Relaxed surfaces of KCuSnTe2 (Pnma)

Miller indices refer to the conventional cell with roughly a = 8.1 Å, b = 4.4 Å, c = 17.6 Å. A slab's termination, or an adsorbate's site, needn't be the most stable one. Unless it was free, the lattice is the bulk crystal's, which may come from another functional.

A (001) slab (4 Cu, 4 K, 4 Sn and 8 Te atoms), relaxed in r2SCAN:
20
Lattice="4.3292 0 0 0 8.0228 0 0 0 30.8719" pbc="T T F"
Te 3.247 6.631 7.76
K 1.082 1.256 8.009
Sn 1.082 4.904 8.746
Te 3.247 1.924 10.541
Cu 3.247 7.313 10.495
Cu 1.082 0.587 11.394
Te 1.082 5.99 11.405
Sn 3.247 3.248 13.081
K 3.247 6.769 14.038
Te 1.082 1.492 14.129
Te 1.082 5.504 16.743
K 3.247 2.758 16.834
Sn 3.247 7.259 17.791
Te 1.082 1.979 19.467
Cu 1.082 4.598 19.478
Te 3.247 5.935 20.331
Cu 3.247 3.301 20.376
Sn 1.082 0.893 22.125
K 1.082 5.267 22.863
Te 3.247 2.619 23.112

A (100) slab (8 Cu, 8 K, 8 Sn and 16 Te atoms), relaxed in r2SCAN with the first 16 atoms held:
40
Lattice="4.3292 0 0 0 17.9911 0 0 0 30.287" pbc="T T F"
K 1.082 5.855 12.392
Te 1.082 12.154 12.63
Te 3.247 8.509 13.096
Te 1.082 17.505 13.18
Te 3.247 3.158 13.645
K 3.247 14.85 13.883
Sn 3.247 11.079 14.367
Cu 3.247 0.386 14.484
Cu 1.082 17.605 15.803
Sn 1.082 6.912 15.92
K 1.082 3.141 16.404
Te 1.082 14.833 16.642
Te 3.247 0.486 17.107
Te 1.082 9.482 17.191
Te 3.247 5.837 17.657
K 3.247 12.137 17.895
Sn 1.082 6.848 7.88
K 1.082 2.977 8.33
Te 1.082 14.766 8.443
Cu 1.082 17.234 9.007
Te 1.082 9.409 9.205
Te 3.247 0.574 9.322
Te 3.247 5.554 9.43
K 3.247 12.167 9.681
Sn 3.247 15.764 10.28
Cu 3.247 8.977 10.572
Sn 1.082 2.071 11.895
Cu 1.082 9.512 11.864
Cu 3.247 8.48 18.423
Sn 3.247 15.92 18.392
Cu 1.082 9.014 19.715
Sn 1.082 2.227 20.007
K 1.082 5.824 20.606
Te 1.082 12.437 20.856
Te 1.082 17.417 20.964
Te 3.247 8.582 21.082
Cu 3.247 0.757 21.28
Te 3.247 3.225 21.844
K 3.247 15.014 21.957
Sn 3.247 11.143 22.407

A (201) slab (12 Cu, 12 K, 12 Sn and 24 Te atoms), relaxed in r2SCAN with the first 38 atoms held:
60
Lattice="4.3292 0 0 0 36.8657 0 0 0 31.6629" pbc="T T F"
Cu 1.082 36.633 12.118
Te 3.247 6.244 12.573
Cu 3.247 9.133 12.789
Te 3.247 0.902 13.202
Te 3.247 22.062 13.157
Te 1.082 18.404 13.495
Te 1.082 34.109 13.541
Cu 1.082 10.173 13.908
Te 1.082 13.061 14.124
Cu 3.247 19.539 14.579
Sn 1.082 26.221 14.56
K 3.247 15.966 14.76
Sn 3.247 35.536 15.002
Te 1.082 29.006 15.241
K 1.082 6.861 15.262
Te 3.247 9.606 15.371
K 3.247 31.75 15.35
Sn 1.082 3.076 15.611
K 1.082 22.646 15.852
Cu 1.082 19.073 16.034
Sn 3.247 12.391 16.052
Te 3.247 25.55 16.489
Cu 3.247 28.439 16.704
Te 3.247 4.502 17.072
Te 3.247 20.208 17.117
Te 1.082 0.844 17.411
Te 1.082 16.549 17.456
Cu 1.082 29.479 17.823
Te 1.082 32.367 18.039
Cu 3.247 1.979 18.494
Sn 1.082 8.661 18.475
K 3.247 35.272 18.675
Sn 3.247 17.976 18.917
Te 1.082 11.446 19.157
K 1.082 26.167 19.177
K 3.247 14.19 19.266
Te 3.247 28.912 19.286
K 1.082 5.086 19.768
Sn 1.082 1.501 7.821
Te 3.247 2.829 9.281
Te 1.082 36.037 9.574
Cu 3.247 0.388 10.614
Sn 1.082 6.883 10.649
K 3.247 33.857 10.894
Te 1.082 9.7 11.333
K 3.247 12.28 11.591
Sn 1.082 20.711 11.729
K 1.082 3.296 11.954
Cu 1.082 1.438 20.001
Sn 3.247 31.723 19.966
Te 3.247 7.904 20.377
Cu 3.247 11.175 20.647
Te 3.247 2.672 20.988
Te 1.082 35.845 21.322
Cu 1.082 12.218 21.745
Te 1.082 14.935 21.904
Sn 3.247 0.357 22.743
K 1.082 8.948 22.808
Te 3.247 11.487 23.198
Sn 3.247 14.351 23.788
